Relaxed structures: amorphous SiO2/HfO2 with an oxide layer of 75% Ra and 25% Sc

Each slab has the added oxide between SiO2 below and HfO2 above. Learned potentials melted, quenched and relaxed it. DFT then relaxed only its middle, for up to 12 steps.

A slab (Hf24O105Ra6Sc2Si24), relaxed in r2SCAN:
161
Lattice="10.5 0 0 0 10.5 0 0 0 30" pbc="T T F"
O 2.996 5.014 5.143
O 5.366 3.873 5.544
O 5.246 6.572 5.484
Si 4.455 5.193 5.846
O 0.257 4.085 6.107
O 7.318 8.254 6.078
Si 1.819 4.564 6.21
O 7.016 1.911 6.283
O 10.146 8.079 6.432
Si 5.887 7.631 6.568
O 3.101 0.407 6.664
O 2.465 3.141 6.732
Si 5.922 2.995 6.804
O 4.772 8.794 6.821
O 1.563 6.036 6.874
Si 8.675 8.676 6.916
O 8.685 10.321 6.965
Si 8.118 1.306 7.317
Si 0.922 7.451 7.313
O 2.119 8.527 7.25
Si 3.167 1.871 7.412
O 9.255 2.443 7.428
Si 3.418 9.474 7.397
O 4.248 5.209 7.504
O 4.739 2.2 7.56
Si 10.026 3.853 7.561
O 6.521 4.073 7.895
O 6.17 6.789 7.942
O 9.201 5.213 7.961
O 8.483 7.932 8.342
Si 5.619 5.339 8.414
O 7.323 1.287 8.731
O 0.644 3.569 8.715
O 0.328 7.123 8.806
O 2.486 1.594 8.867
Si 9.276 6.598 8.86
O 3.622 9.763 9
Si 2.973 0.391 9.944
O 5.599 5.636 9.97
O 6.895 9.486 9.981
Si 7.24 0.479 10.106
Si 1.009 3.85 10.254
O 8.537 6.459 10.276
Sc 6.739 7.332 10.264
O 2.567 3.525 10.474
O 3.98 1.273 10.9
O 0.808 5.309 10.895
O 2.043 10.009 10.942
O 0.074 2.867 11.14
O 7.713 1.342 11.323
Si 3.273 2.587 11.575
O 1.852 7.411 11.781
O 6.413 7.93 12.096
O 4.413 3.517 12.206
Si 2.253 8.941 12.229
Si 1.367 5.969 12.279
O 2.067 1.967 12.544
Si 0.451 2.372 12.628
O 3.874 8.877 12.573
O 4.672 6.354 12.887
O 9.772 1.311 12.979
Si 8.091 1.367 13.001
O 2.531 5.079 13.019
Si 4.166 4.858 13.135
Si 5.128 7.909 13.092
O 0.133 5.936 13.374
O 1.261 9.319 13.392
Ra 8.832 8.203 13.506
O 7.54 0.007 13.572
O 7.372 2.663 13.643
O 0.474 3.398 13.856
O 4.869 4.338 14.481
Si 10.453 4.769 14.582
O 5.523 8.413 14.58
Hf 6.935 4.198 15.034
Ra 5.455 0.694 15.066
O 8.961 4.489 15.074
O 6.962 6.139 15.19
Ra 0.994 0.39 15.377
O 0.826 5.157 15.845
O 8.482 8.388 16.08
O 9.119 1.118 16.191
Hf 6.552 7.712 16.363
O 2.703 2.229 16.63
Ra 3.296 4.82 16.622
O 6.236 3.338 16.658
O 6.429 9.753 17.137
O 4.949 6.745 17.193
Sc 8.67 10.14 17.274
O 3.821 10.418 17.342
O 0.239 9.668 17.47
Ra 10.234 6.855 17.744
Si 3.119 1.275 17.827
Ra 10.146 3.057 17.768
O 7.081 7.433 18.424
Hf 6.167 3.245 18.735
O 7.835 4.43 18.721
O 6.886 1.371 18.769
Hf 5.497 10.288 18.808
O 1.859 1.113 18.892
O 4.301 1.748 18.931
O 9.424 0.971 19.103
Hf 5.383 6.715 19.144
O 9.166 8.67 19.134
O 1.741 4.629 19.225
O 4.675 4.72 19.167
O 4.502 8.505 19.311
O 1.463 8.122 19.493
Hf 0.241 9.906 19.492
O 6.834 9.891 20.345
Hf 3.089 4.764 20.524
Hf 8.081 1.261 20.572
Hf 7.963 8.158 20.584
Hf 2.93 8.52 20.649
Hf 2.897 1.231 20.715
O 6.721 3.11 20.683
Hf 8.063 4.767 20.719
O 6.692 6.423 20.723
O 3.784 6.622 20.998
O 1.631 10.18 21.017
O 4.177 10.288 21.009
O 9.27 3.067 21.082
O 9.251 6.483 21.056
O 3.715 3.018 21.189
O 9.3 10.073 21.201
O 2.827 1.333 22.784
O 8.078 1.333 22.773
O 2.828 4.811 22.782
O 8.079 4.81 22.774
O 2.84 8.321 22.779
O 8.091 8.322 22.769
O 0.108 1.324 22.98
O 5.356 1.323 22.979
O 0.108 4.817 22.98
O 5.357 4.817 22.978
O 0.119 8.32 22.97
O 5.367 8.321 22.967
Hf 4.24 3.071 23.27
Hf 9.492 3.069 23.263
Hf 4.252 6.569 23.261
Hf 9.504 6.568 23.256
Hf 4.251 10.071 23.263
Hf 9.504 10.07 23.255
Hf 1.582 1.321 24.37
Hf 6.835 1.322 24.362
Hf 1.583 4.816 24.369
Hf 6.835 4.816 24.362
Hf 1.589 8.319 24.363
Hf 6.841 8.32 24.355
O 8.128 3.071 24.742
O 2.886 6.569 24.733
O 8.136 6.569 24.725
O 2.885 10.072 24.735
O 8.137 10.073 24.724
O 0.434 3.069 24.793
O 2.878 3.072 24.751
O 5.687 3.071 24.791
O 0.445 6.573 24.787
O 5.696 6.574 24.783
O 0.444 10.067 24.786
O 5.697 10.068 24.785

A slab (Hf24O105Ra6Sc2Si24), relaxed in r2SCAN:
161
Lattice="10.5 0 0 0 10.5 0 0 0 30" pbc="T T F"
O 10.183 8.895 5.296
O 0.717 1.18 5.519
O 10.373 3.712 5.645
O 9.416 6.224 5.567
O 7.665 4.291 5.917
O 4.187 0.811 6.014
Si 0.645 10.102 5.991
O 5.076 3.48 6.059
Si 9.2 7.764 6.062
O 7.568 8.087 6.116
O 2.205 9.547 6.147
O 2.51 2.918 6.196
Si 9.216 4.729 6.221
Si 0.905 2.618 6.322
O 4.89 8.663 6.469
Si 3.995 2.358 6.588
O 5.842 6.102 6.626
Si 6.223 4.49 6.665
Si 3.746 9.859 6.688
Si 6.169 7.696 6.925
O 10.27 10.38 7.324
O 9.73 7.758 7.597
O 0.59 2.769 7.942
O 9.373 4.705 7.851
O 4.166 2.169 8.208
O 6.368 3.982 8.193
Si 9.988 9.17 8.338
O 3.679 10.112 8.308
O 6.127 0.39 8.489
O 6.428 7.874 8.548
Si 10.389 3.931 8.864
Si 4.596 0.791 8.97
O 0.977 9.071 8.959
O 8.571 9.499 9.015
O 1.006 5.027 9.197
Si 7.462 0.167 9.442
O 8.228 1.559 9.688
Si 6.362 4.201 9.778
O 5.874 5.707 10.01
Si 6.572 7.138 9.957
O 10.073 3.201 10.244
O 3.983 1.223 10.44
O 2.092 6.862 10.415
O 8.126 7.055 10.425
Si 1.383 8.342 10.446
O 5.417 3.23 10.601
O 7.743 3.989 10.6
O 2.977 4.054 10.624
Si 1.819 5.242 10.563
Si 8.673 2.661 10.796
O 6.72 10.413 10.851
Si 3.943 2.775 11.047
O 5.742 7.963 11.052
O 10.373 8.32 11.216
O 2.462 9.201 11.327
Si 8.908 7.674 11.714
O 0.881 5.027 11.846
Si 6.313 9.239 11.859
O 8.796 2.153 12.304
O 7.809 8.785 12.412
O 3.885 2.605 12.647
Si 3.412 9.086 12.704
O 5.001 9.672 12.703
O 9.18 6.713 12.925
O 3.461 7.592 13.253
Si 0.748 4.798 13.439
O 9.804 4.09 13.826
Ra 7.066 5.344 13.762
O 2.628 10.062 13.752
Si 9.023 2.592 13.906
O 1.756 3.552 13.866
Si 3.34 3.203 14.059
O 1.243 6.08 14.239
Ra 0.11 8.668 14.247
O 4.129 4.554 14.502
O 7.594 2.859 14.591
O 9.864 1.526 14.765
Sc 3.235 6.508 14.924
O 3.337 2.053 15.226
Hf 2.985 0.028 15.665
O 4.965 7.075 15.912
O 2.414 8.397 15.985
O 7.778 5.454 16.358
O 10.227 7.209 16.398
O 7.571 8.608 16.396
Ra 7.934 0.884 16.616
Ra 0.937 3.099 16.576
O 4.668 10.362 16.718
O 2.369 5.639 16.777
O 1.546 0.394 16.89
Sc 5.708 8.465 17.044
Ra 5.339 4.653 17.059
Hf 8.444 6.992 17.215
Hf 1.495 7.318 17.347
O 6.513 7.026 18.417
O 6.039 2.342 18.483
O 0.396 8.928 18.51
Hf 4.562 0.86 18.616
O 10.023 1.242 18.585
O 2.883 1.92 18.622
O 6.372 10.147 18.615
Hf 1.394 0.208 18.997
O 9.595 6.563 18.958
O 2.569 7.116 19.089
O 3.285 9.856 19.191
O 0.267 3.781 19.652
O 5.695 4.635 19.958
Ra 2.813 4.259 20.188
Hf 9.772 2.109 20.296
O 8.298 3.657 20.311
Hf 6.145 6.627 20.309
Hf 10.225 8.199 20.301
Hf 6.456 2.853 20.375
Hf 9.641 5.224 20.406
O 5.255 8.582 20.415
O 8.415 9.011 20.381
Hf 3.175 8.254 20.506
Hf 6.717 9.959 20.497
O 5.121 1.154 20.685
O 1.342 9.215 20.797
O 7.908 1.212 20.928
O 0.964 1.266 20.866
O 7.996 6.304 21.038
O 0.725 6.384 21.009
O 4.269 6.443 21.062
O 2.791 2.562 22.612
O 6.291 2.559 22.612
O 9.797 2.564 22.613
O 2.79 7.811 22.61
O 6.294 7.808 22.608
O 9.802 7.813 22.611
O 2.792 0.034 22.811
O 6.291 0.031 22.805
O 9.793 0.034 22.81
O 2.788 5.284 22.808
O 6.29 5.281 22.805
O 9.791 5.284 22.805
Hf 1.042 1.149 23.098
Hf 4.541 1.147 23.097
Hf 8.041 1.146 23.097
Hf 1.04 6.401 23.094
Hf 4.539 6.396 23.09
Hf 8.04 6.396 23.093
Hf 2.787 3.811 24.197
Hf 6.288 3.81 24.197
Hf 9.791 3.813 24.197
Hf 2.792 9.06 24.197
Hf 6.291 9.057 24.195
Hf 9.794 9.062 24.199
O 1.041 2.519 24.57
O 4.539 2.514 24.57
O 8.037 2.515 24.568
O 1.037 4.961 24.623
O 4.539 4.956 24.618
O 8.039 4.957 24.619
O 1.041 7.767 24.571
O 4.542 7.762 24.564
O 8.042 7.764 24.564
O 1.043 10.21 24.627
O 4.543 10.204 24.622
O 8.039 10.206 24.623

A slab (Hf24O105Ra6Sc2Si24), relaxed in r2SCAN:
161
Lattice="10.5 0 0 0 10.5 0 0 0 30" pbc="T T F"
O 1.71 0.561 5.31
O 2.025 3.406 5.438
O 8.828 3.955 5.749
O 2.77 6.049 5.7
O 9.518 6.581 5.69
O 4.935 7.755 5.813
O 2.35 8.626 5.818
O 10.242 9.147 5.784
Si 1.447 2 6.031
O 10.325 1.927 6.154
Si 1.227 9.735 6.153
O 7.623 1.511 6.259
Si 3.375 7.465 6.268
Si 2.111 4.739 6.414
O 7.717 8.217 6.364
Si 8.882 2.516 6.526
Si 9.522 5.212 6.532
Si 9.323 7.994 6.472
Si 6.15 8.318 6.784
O 0.576 4.932 6.912
O 5.924 9.937 6.877
Si 6.875 0.625 7.425
O 2.175 1.933 7.488
O 3.033 4.495 7.709
O 1.116 10.161 7.743
O 8.635 5.38 7.9
O 3.365 7.484 7.894
O 9.944 7.774 7.978
O 8.842 2.826 8.124
O 5.944 7.46 8.164
O 8.086 10.448 8.27
O 5.98 1.523 8.417
Si 1.67 0.915 8.641
Si 8.258 4.146 8.875
Si 4.543 7.228 8.983
O 6.67 3.954 9.099
O 3.144 0.404 9.288
Si 3.333 4.465 9.283
Si 5.758 2.673 9.544
O 4.239 3.175 9.548
Si 9.804 7.93 9.602
O 4.207 5.81 9.685
O 4.358 8.558 9.83
O 1.034 1.736 9.86
Si 8.494 10.49 9.85
O 9.795 9.527 9.962
O 1.969 4.233 10.155
O 8.339 7.407 10.204
O 8.87 4.122 10.374
O 0.585 7.266 10.408
Si 3.443 9.768 10.37
O 8.816 1.436 10.45
O 7.29 9.788 10.695
O 1.921 9.418 10.86
O 6.089 2.145 11.022
Si 1.505 2.873 10.98
Si 9.066 2.781 11.304
Si 7.464 8.301 11.309
Si 1.567 7.982 11.54
O 0.091 2.98 11.81
O 5.993 7.733 11.787
O 4.268 9.871 11.79
O 3.091 7.474 11.958
O 2.642 2.58 12.066
Si 4.525 8.315 12.421
Si 6.348 2.455 12.634
O 8.039 2.799 12.57
O 8.454 8.303 12.588
O 0.67 8.173 12.877
O 5.619 3.857 13.068
O 9.944 10.413 13.444
Sc 3.586 3.775 13.517
Si 9.754 8.829 13.489
O 6.012 1.288 13.633
Ra 8.128 5.486 13.699
Ra 2.661 0.309 13.764
O 4.544 8.422 13.994
O 2.568 5.25 14.22
O 9.997 3.542 14.613
Sc 9.788 1.514 14.733
O 9.47 8.103 14.863
O 2.681 2.764 14.952
Hf 1.119 4.299 15.383
O 0.912 0.949 15.811
Ra 6.322 10.162 15.839
O 0.519 6.055 16.023
O 8.027 5.968 16.112
Ra 2.724 7.445 16.057
O 3.715 0.298 16.159
O 8.838 0.915 16.245
Hf 9.419 7.192 16.747
Hf 2.717 1.816 16.849
O 1.129 3.489 17.195
O 0.573 8.697 17.239
Hf 10.473 0.051 17.386
O 8.288 8.764 17.419
O 4.011 3.146 17.509
Ra 7.595 3.8 17.759
O 1.725 0.83 18.449
O 2.4 5.686 18.541
O 9.555 5.95 18.51
O 5.555 5.25 18.78
O 6.169 10.457 18.773
O 9.216 0.469 18.916
Hf 0.668 4.567 18.949
Hf 3.785 4.265 19.17
Hf 7.873 9.398 19.266
O 9.754 3.22 19.453
O 1.972 3.374 19.933
O 7.06 7.681 19.952
O 9.635 8.42 20.047
O 7.229 2.43 20.05
O 4.287 2.484 20.116
Ra 1.947 8.002 20.238
Hf 5.747 1.127 20.364
Hf 2.319 1.441 20.418
Hf 9.119 6.61 20.433
Hf 9.092 1.69 20.484
Hf 5.902 6.185 20.474
O 0.365 5.655 20.805
O 3.843 0.09 20.911
O 4.051 5.49 20.933
O 7.567 0.087 21.008
O 0.528 0.622 20.966
O 7.561 5.283 20.958
O 2.232 1.461 22.599
O 5.732 1.468 22.604
O 9.226 1.464 22.593
O 2.24 6.709 22.594
O 5.747 6.716 22.598
O 9.231 6.71 22.589
O 2.237 4.182 22.794
O 5.736 4.188 22.801
O 9.236 4.182 22.79
O 2.239 9.434 22.786
O 5.737 9.438 22.793
O 9.233 9.437 22.783
Hf 0.485 0.049 23.072
Hf 3.987 0.052 23.084
Hf 7.485 0.056 23.078
Hf 0.486 5.295 23.076
Hf 3.987 5.3 23.083
Hf 7.489 5.303 23.08
Hf 2.233 2.711 24.186
Hf 5.734 2.718 24.19
Hf 9.232 2.712 24.182
Hf 2.238 7.963 24.177
Hf 5.742 7.965 24.183
Hf 9.237 7.964 24.172
O 0.477 1.415 24.547
O 0.486 6.668 24.542
O 3.98 1.418 24.56
O 7.485 1.422 24.556
O 0.484 3.858 24.61
O 3.981 3.861 24.614
O 7.486 3.866 24.611
O 3.992 6.668 24.553
O 7.496 6.672 24.555
O 0.488 9.109 24.597
O 3.987 9.109 24.607
O 7.49 9.116 24.604

A slab (Hf24O105Ra6Sc2Si24), relaxed in r2SCAN:
161
Lattice="10.5 0 0 0 10.5 0 0 0 30" pbc="T T F"
O 8.546 9.016 5.268
O 9.991 1.163 5.465
O 8.214 6.169 5.498
O 1.482 3.083 5.893
O 9.409 3.753 5.911
Si 7.879 7.685 6.032
Si 9.007 10.452 6.02
O 6.736 4.058 6.094
O 7.59 0.715 6.236
O 2.165 5.665 6.177
O 6.249 7.796 6.187
Si 10.462 2.546 6.254
Si 8.198 4.75 6.341
O 4.088 3.887 6.514
O 3.49 7.952 6.48
Si 2.477 4.132 6.661
O 5.176 10.099 6.703
Si 4.969 8.501 6.925
Si 5.566 3.624 7.142
Si 2.273 7.023 7.075
O 0.841 7.789 7.124
Si 6.334 0.602 7.255
O 9.816 9.944 7.345
O 5.664 2.043 7.455
O 8.616 7.689 7.469
O 10.492 2.224 7.837
Si 10.016 8.405 7.846
O 8.33 4.993 7.957
O 2.137 4.033 8.246
O 5.89 4.426 8.541
O 4.992 8.235 8.514
O 6.987 0.029 8.62
O 2.608 6.528 8.6
Si 1.057 2.808 8.924
Si 7.31 4.896 9.222
O 1.905 1.445 9.267
O 10.34 8.351 9.418
O 7.072 6.418 9.768
Si 4.755 8.921 9.929
O 4.098 10.391 9.863
Si 7.218 0.019 10.236
O 0.078 3.232 10.152
Si 3.057 6.524 10.161
Si 3.031 1.06 10.375
O 8.026 4.043 10.377
O 8.808 10.244 10.427
O 3.747 2.498 10.548
O 3.935 5.207 10.614
O 6.358 8.915 10.556
O 3.907 7.816 10.692
Si 9.736 8.952 10.781
Si 7.172 7.41 11.027
O 1.748 6.606 11.071
Si 9.458 3.893 11.203
O 6.65 0.958 11.318
Si 3.492 3.824 11.426
O 8.649 7.913 11.39
O 10.113 5.352 11.525
O 2.383 0.548 11.741
O 1.957 4.112 11.874
O 0.322 9.374 11.857
Si 1.121 5.513 12.073
O 6.428 6.827 12.274
O 9.144 3.276 12.636
O 4.431 3.659 12.695
Si 1.532 10.062 12.787
Hf 5.444 5.315 13.149
O 2.567 8.985 13.328
Ra 8.678 0.87 13.36
O 1.309 6.02 13.596
O 0.849 0.461 13.909
O 4.23 6.24 14.187
O 6.532 4.413 14.407
O 9.326 6.283 14.357
Ra 4.388 0.759 14.681
Sc 8.44 4.497 14.755
Sc 2.921 7.597 14.781
Si 0.311 6.22 14.923
O 6.837 0.752 15.196
O 0.934 7.509 15.69
O 3.997 8.907 15.746
O 8.78 2.88 15.938
O 0.543 4.98 15.979
O 8.004 5.37 16.523
Ra 0.834 0.639 16.672
O 3.26 6.623 16.683
Hf 7.521 1.54 16.842
Ra 8.137 8.057 16.771
O 8.871 0.178 17.027
Ra 5.305 4.813 17.029
O 5.261 2.087 17.101
Hf 1.596 6.007 17.629
Hf 9.26 4.306 17.69
Hf 3.917 8.381 17.704
O 3.949 10.46 17.73
O 0.222 2.913 17.943
O 5.596 7.45 18.108
O 10.17 6.082 18.199
Si 4.956 1.074 18.336
O 7.495 3.386 18.349
O 6.528 0.588 18.685
O 2.137 7.715 18.727
O 2.553 4.711 18.801
O 1.445 0.894 19.232
O 7.864 8.117 19.288
O 4.327 1.546 19.752
Hf 0.193 2.442 19.831
O 5.239 4.146 19.823
O 9.335 4.083 19.912
O 4.294 8.927 19.906
O 9.346 1.046 20.067
Hf 6.155 7.734 20.116
Hf 7.188 4.065 20.275
Hf 7.537 0.585 20.487
Hf 2.76 0.698 20.609
Hf 3.453 4.616 20.58
O 4.363 6.406 20.646
Ra 9.692 6.906 20.638
Hf 2.839 7.753 20.689
O 7.041 5.998 20.994
O 1.867 2.552 21.124
O 6.921 2.333 21.181
O 1.835 5.986 21.165
O 1.826 9.447 21.204
O 6.736 9.431 21.22
O 3.021 0.715 22.812
O 8.273 0.717 22.821
O 3.019 4.219 22.814
O 8.27 4.22 22.821
O 3.022 7.717 22.812
O 8.272 7.716 22.819
O 0.493 0.722 23.012
O 5.745 0.724 23.011
O 0.491 4.221 23.009
O 5.744 4.223 23.012
O 0.494 7.721 23.011
O 5.746 7.723 23.014
Hf 1.607 2.473 23.296
Hf 6.859 2.473 23.303
Hf 1.608 5.971 23.297
Hf 6.86 5.972 23.305
Hf 1.609 9.471 23.297
Hf 6.861 9.473 23.305
Hf 4.272 0.721 24.397
Hf 9.525 0.721 24.404
Hf 4.272 4.221 24.398
Hf 9.525 4.221 24.403
Hf 4.272 7.721 24.399
Hf 9.525 7.721 24.403
O 0.171 2.472 24.825
O 2.978 2.47 24.767
O 5.418 2.472 24.825
O 8.229 2.473 24.776
O 0.172 5.97 24.823
O 2.979 5.973 24.768
O 5.419 5.971 24.826
O 8.23 5.973 24.779
O 0.171 9.473 24.824
O 2.979 9.469 24.77
O 5.419 9.474 24.825
O 8.231 9.469 24.778

A slab (Hf24O105Ra6Sc2Si24), relaxed in r2SCAN:
161
Lattice="10.5 0 0 0 10.5 0 0 0 30" pbc="T T F"
O 1.194 2.421 5.22
O 9.444 0.815 5.58
O 3.773 2.955 5.645
O 1.853 4.984 5.603
O 1.628 7.661 5.698
Si 2.246 3.444 5.938
O 3.962 6.274 5.924
O 5.391 8.342 5.854
O 7.312 9.922 5.879
O 5.031 0.62 5.994
Si 0.433 1.247 6.042
O 1.341 10.381 5.999
O 9.752 8.802 6.168
Si 2.404 6.354 6.293
O 6.418 5.698 6.425
Si 0.856 8.887 6.436
Si 8.786 10.09 6.431
Si 5.823 9.786 6.468
Si 4.861 2.137 6.552
O 6.269 3.005 6.564
Si 5.295 6.881 6.568
Si 6.443 4.4 7.417
O 0.125 1.775 7.545
O 2.088 3.343 7.537
O 2.34 6.485 7.922
O 1.108 8.76 8.034
O 8.699 10.322 8.047
O 4.353 1.982 8.103
O 5.719 9.681 8.096
O 5.27 7.155 8.169
O 5.158 4.375 8.413
O 7.704 4.504 8.448
Si 0.986 2.712 8.525
Si 1.553 7.498 8.935
Si 5.941 8.342 9.025
O 0.121 3.906 9.172
Si 4.551 3.127 9.257
O 7.496 8.348 9.399
Si 8.361 9.757 9.533
O 0.425 6.615 9.635
O 1.664 1.781 9.691
O 3.382 3.946 10.05
O 2.582 8.084 10.01
Si 7.667 4.578 10.12
Si 0.053 5.138 10.192
O 7.464 0.413 10.251
O 5.405 2.276 10.355
O 5.074 8.567 10.397
O 9.632 9.259 10.418
O 7.809 3.032 10.638
O 9.024 5.313 10.581
O 6.381 5.351 10.735
Si 6.852 1.768 10.918
Si 3.539 8.924 10.987
O 3.092 10.491 11.12
Si 2.038 1.276 11.198
O 1.135 4.728 11.331
Si 2.638 4.118 11.494
Sc 5.074 6.358 11.825
O 0.689 0.896 11.966
O 2.644 2.569 12.031
Si 9.897 8.742 11.963
O 3.724 8.061 12.349
O 0.95 8.446 12.299
O 3.37 5.287 12.375
O 9.071 7.41 12.385
O 6.681 1.438 12.506
O 9.265 9.942 12.873
Si 10.176 0.772 13.231
O 8.581 4.905 13.211
O 9.117 2.024 13.292
Hf 2.064 7.119 13.327
Si 9.374 6.261 13.527
O 5.883 6.42 13.514
Si 7.57 1.913 13.806
O 0.44 6.046 13.802
O 6.825 3.211 14.436
Hf 7.085 5.211 14.473
O 0.36 0.541 14.633
O 8.555 6.689 14.899
Ra 6.779 8.827 14.967
O 7.609 0.868 15.057
O 2.335 7.663 15.069
Sc 9.425 0.815 16.159
O 6.615 5.37 16.389
O 10.495 2.36 16.599
Ra 2.122 9.929 16.578
O 4.84 9.485 16.767
O 10.029 9.546 16.769
Ra 0.679 5.907 16.985
Ra 6.163 2.493 17.193
O 7.539 9.083 17.641
O 8.923 4.321 18.019
Hf 7.473 5.744 18.114
O 8.408 1.351 18.173
Hf 5.74 9.17 18.412
Hf 10.11 2.644 18.48
Hf 9.423 8.882 18.512
O 9.079 6.935 18.573
O 0.946 8.347 18.79
O 2.601 6.182 18.868
O 0.881 0.998 18.962
O 6.229 7.198 19.013
O 5.991 0.562 19.068
O 0.945 4.044 19.122
O 6.553 4.341 19.149
O 4.06 8.567 19.886
O 4.05 3.332 19.965
Hf 2.544 4.688 20.13
Hf 7.715 0.902 20.161
Hf 2.177 7.766 20.187
O 9.182 9.979 20.224
O 9.356 2.129 20.498
Hf 0.418 0.727 20.856
Ra 3.953 0.771 20.851
Hf 5.609 4.178 20.878
Ra 9.449 5.079 20.936
Hf 5.585 7.457 20.937
O 4.269 5.806 20.955
O 6.543 9.277 21.183
O 6.65 2.36 21.3
O 1.541 6.068 21.298
O 1.621 9.496 21.299
O 1.619 2.226 21.432
O 6.84 5.873 21.418
O 0.183 0.625 23.042
O 5.433 0.624 23.044
O 0.182 4.127 23.041
O 5.432 4.127 23.042
O 0.182 7.627 23.04
O 5.431 7.624 23.041
O 2.711 0.618 23.238
O 7.96 0.619 23.239
O 2.71 4.117 23.238
O 7.961 4.117 23.24
O 2.71 7.618 23.238
O 7.96 7.618 23.237
Hf 1.598 2.368 23.526
Hf 6.848 2.369 23.527
Hf 1.598 5.868 23.524
Hf 6.848 5.868 23.526
Hf 1.597 9.368 23.527
Hf 6.847 9.367 23.526
Hf 4.183 0.617 24.628
Hf 9.434 0.619 24.628
Hf 4.183 4.117 24.627
Hf 9.434 4.118 24.626
Hf 4.184 7.616 24.626
Hf 9.433 7.618 24.627
O 0.229 2.373 24.996
O 5.478 2.372 24.999
O 0.229 5.873 24.997
O 5.479 5.872 24.999
O 0.229 9.373 25
O 5.479 9.37 24.998
O 3.037 2.367 25.052
O 8.288 2.368 25.055
O 3.038 5.867 25.05
O 8.289 5.868 25.052
O 3.038 9.367 25.052
O 8.288 9.368 25.051

A slab (Hf24O105Ra6Sc2Si24), relaxed in r2SCAN:
161
Lattice="10.5 0 0 0 10.5 0 0 0 30" pbc="T T F"
O 4.05 3.231 5.36
O 6.595 4.036 5.433
O 1.349 4.02 5.613
O 7.47 6.649 5.623
O 6.12 1.372 5.77
O 3.249 5.728 5.843
O 5.039 7.69 5.778
Si 5.555 2.891 5.945
O 9.084 4.483 6.032
O 6.96 9.418 5.98
Si 2.902 4.169 6.093
Si 7.578 5.099 6.197
Si 6.583 7.89 6.26
O 8.576 0.774 6.451
Si 0.034 3.964 6.597
Si 3.808 7.034 6.607
Si 7.029 0.372 6.706
O 2.605 8.134 6.717
O 0.534 10.145 6.949
O 0.008 2.388 6.985
Si 9.966 0.881 7.262
O 5.448 2.96 7.551
Si 1.488 8.949 7.603
O 2.979 3.756 7.684
O 6.995 5.216 7.732
O 0.316 5.029 7.789
O 6.71 7.757 7.884
O 4.504 6.445 7.981
O 0.514 7.755 8.159
O 6.599 0.377 8.33
Si 4.164 3.02 8.508
Si 6.077 6.374 8.451
O 2.411 9.719 8.688
O 9.461 0.794 8.791
Si 0.559 6.25 8.8
O 3.743 1.508 8.917
O 1.208 1.702 9.429
O 2.1 6.415 9.4
Si 2.488 0.672 9.51
O 4.566 3.881 9.833
Si 6.486 0.087 9.918
Si 10.179 1.631 9.976
O 6.076 6.045 10.018
O 8.968 2.742 10.117
O 10.185 5.903 10.109
O 6.333 1.628 10.424
O 5.307 9.589 10.434
O 7.836 10.079 10.709
Si 7.578 2.536 10.93
Si 5.494 4.758 10.861
Si 2.379 7.059 10.858
O 2.629 0.399 11.099
O 3.966 7.348 11.065
O 6.93 3.959 11.218
O 10.179 0.702 11.334
O 1.651 8.476 11.269
Si 0.213 5.184 11.507
O 0.517 3.624 11.579
Si 4.901 8.57 11.674
Si 8.726 0.214 11.906
O 1.672 5.972 11.865
Si 2.292 9.703 12.156
O 8.055 1.711 12.318
O 4.893 5.017 12.302
O 9.572 5.649 12.59
O 6.136 8.167 12.59
O 3.784 9.246 12.699
O 8.917 9.754 13.158
O 1.472 10.097 13.482
Ra 0.393 2.434 13.799
Ra 6.988 4.225 13.955
Sc 7.45 8.672 14.007
Si 9.608 6.081 14.191
Ra 3.152 6.207 14.181
O 0.333 7.114 14.387
O 8.141 6.791 14.47
O 6.181 10.126 14.781
O 9.76 4.664 14.985
Sc 0.234 9.019 14.954
O 5.387 2.246 15.528
O 5.252 5.241 15.45
Si 6.301 0.889 15.788
O 2.729 3.884 15.81
Ra 3.12 0.237 15.931
O 0.418 0.492 15.933
O 8.9 9.136 15.866
O 7.844 1.37 16.01
O 1.56 8.427 16.416
Hf 4.479 3.906 16.609
Hf 9.233 0.284 16.966
O 5.629 0.27 17.178
Ra 0.587 4.464 17.438
Ra 6.521 7.687 17.413
O 4.861 5.421 18.124
O 10.002 1.87 18.26
O 2.462 6.359 18.395
Hf 1.372 8.022 18.354
O 2.335 2.381 18.508
O 5.039 2.781 18.47
O 7.828 10.132 18.451
O 7.693 5.769 18.569
O 2.574 9.816 18.593
O 7.549 2.737 18.734
O 10.414 9.671 18.678
O 10.26 6.95 18.831
Hf 6.37 1.092 18.877
Hf 1.137 0.871 19.106
Hf 6.346 4.372 19.162
O 4.817 7.906 19.68
O 10.082 4.32 19.917
Hf 3.636 6.12 19.993
O 4.893 0.673 20.084
Hf 9.089 2.655 20.133
Hf 3.563 2.763 20.103
Hf 8.985 6.061 20.066
Hf 3.76 9.49 20.214
Hf 8.922 9.792 20.158
O 4.913 4.466 20.534
O 8.092 7.969 20.532
O 7.621 0.88 20.612
O 10.236 0.942 20.597
O 2.437 4.392 20.553
O 2.345 7.918 20.566
O 2.437 0.972 20.684
O 7.676 4.382 20.716
O 3.602 2.662 22.274
O 8.851 2.664 22.268
O 3.599 6.161 22.267
O 8.849 6.162 22.262
O 3.604 9.666 22.273
O 8.853 9.667 22.266
O 1.071 2.663 22.468
O 6.32 2.661 22.466
O 1.068 6.164 22.456
O 6.319 6.162 22.456
O 1.074 9.666 22.467
O 6.321 9.662 22.464
Hf 7.435 4.413 22.745
Hf 2.185 7.912 22.749
Hf 7.435 7.912 22.743
Hf 2.188 0.915 22.758
Hf 7.437 0.912 22.751
Hf 2.185 4.415 22.751
Hf 10.096 6.163 23.849
Hf 4.849 2.661 23.859
Hf 10.096 2.663 23.857
Hf 4.848 6.16 23.851
Hf 4.85 9.66 23.858
Hf 10.099 9.662 23.854
O 3.551 0.916 24.237
O 8.8 0.915 24.228
O 3.55 4.416 24.229
O 8.798 4.418 24.224
O 3.551 7.911 24.224
O 8.8 7.914 24.219
O 0.742 0.914 24.281
O 5.994 0.91 24.277
O 0.741 4.416 24.275
O 5.993 4.414 24.273
O 0.743 7.91 24.273
O 5.995 7.909 24.273
